Relaxed point defects in Hf3GeN2 (P63/mmc)

Each is one defect in a periodic cell, named by the atoms that it adds and removes. Nearby atoms may have rearranged, and its site needn't be the most stable one. Unless it was free, the lattice is the bulk crystal's, which may come from another functional.

One Ge vacancy (Ge17Hf54N36), relaxed in r2SCAN:
107
Lattice="-9.5457 0 0 4.7728 -8.2668 0 0 0 19.0341" pbc="T T T"
Hf -1.589 -8.266 0.012
Hf 1.589 -8.266 0.012
Hf -3.18 -5.51 0.012
Hf 0 -5.511 0.01
Hf 3.18 -5.51 0.012
Hf -4.773 -2.756 0.02
Hf -1.591 -2.758 0.012
Hf 1.591 -2.758 0.012
Hf 0 0 0.01
N -3.168 -7.34 1.269
N 0 -7.344 1.299
N 3.168 -7.34 1.269
N -4.773 -4.611 1.298
N -1.587 -4.595 1.299
N 1.587 -4.595 1.299
N 0 -1.853 1.269
N -6.379 -1.828 1.298
N -3.166 -1.828 1.298
Hf -4.773 -6.459 2.605
Hf -1.603 -6.436 2.636
Hf 1.603 -6.436 2.636
Hf -6.367 -3.676 2.644
Hf -3.179 -3.676 2.644
Hf 0 -3.661 2.636
Hf -7.98 -0.904 2.605
Hf -4.773 -0.915 2.644
Hf -1.566 -0.904 2.605
Ge -6.266 -5.599 4.759
Ge -3.28 -5.599 4.759
Ge 0 -5.511 4.759
Ge -4.773 -2.756 4.759
Ge -7.982 -2.627 4.759
Ge -1.564 -2.627 4.759
Ge -6.489 -0.041 4.759
Ge -3.057 -0.041 4.759
Hf -4.773 -6.459 6.912
Hf -1.603 -6.436 6.881
Hf 1.603 -6.436 6.881
Hf -6.367 -3.676 6.873
Hf -3.179 -3.676 6.873
Hf 0 -3.661 6.881
Hf -7.98 -0.904 6.912
Hf -4.773 -0.915 6.873
Hf -1.566 -0.904 6.912
N -3.168 -7.34 8.248
N 0 -7.344 8.218
N 3.168 -7.34 8.248
N -4.773 -4.611 8.22
N -1.587 -4.595 8.218
N 1.587 -4.595 8.218
N 0 -1.853 8.248
N -6.379 -1.828 8.22
N -3.166 -1.828 8.22
Hf -1.589 -8.266 9.506
Hf 1.589 -8.266 9.506
Hf -3.18 -5.51 9.506
Hf 0 -5.511 9.507
Hf 3.18 -5.51 9.506
Hf -4.773 -2.756 9.497
Hf -1.591 -2.758 9.506
Hf 1.591 -2.758 9.506
Hf 0 0 9.507
N -4.773 -6.428 10.796
N -1.591 -6.43 10.794
N 1.591 -6.43 10.794
N -6.36 -3.672 10.795
N -3.186 -3.672 10.795
N 0 -3.674 10.794
N -7.953 -0.919 10.796
N -4.773 -0.923 10.795
N -1.592 -0.919 10.796
Hf -3.179 -7.347 12.136
Hf 0 -7.348 12.134
Hf 3.179 -7.347 12.136
Hf -4.773 -4.592 12.14
Hf -1.591 -4.593 12.134
Hf 1.591 -4.593 12.134
Hf -6.363 -1.838 12.14
Hf -3.183 -1.838 12.14
Hf 0 -1.84 12.136
Ge -6.364 -5.507 14.276
Ge -3.182 -5.507 14.276
Ge 0 -5.511 14.276
Ge -7.951 -2.758 14.276
Ge -4.773 -2.756 14.276
Ge -1.595 -2.758 14.276
Ge -6.36 -0.002 14.276
Ge -3.186 -0.002 14.276
Ge 0 0 14.276
Hf -3.179 -7.347 16.415
Hf 0 -7.348 16.417
Hf 3.179 -7.347 16.415
Hf -4.773 -4.592 16.412
Hf -1.591 -4.593 16.417
Hf 1.591 -4.593 16.417
Hf -6.363 -1.838 16.412
Hf -3.183 -1.838 16.412
Hf 0 -1.84 16.415
N -4.773 -6.428 17.755
N -1.591 -6.43 17.757
N 1.591 -6.43 17.757
N -6.36 -3.672 17.756
N -3.186 -3.672 17.756
N 0 -3.674 17.757
N -7.953 -0.919 17.755
N -4.773 -0.923 17.756
N -1.592 -0.919 17.755
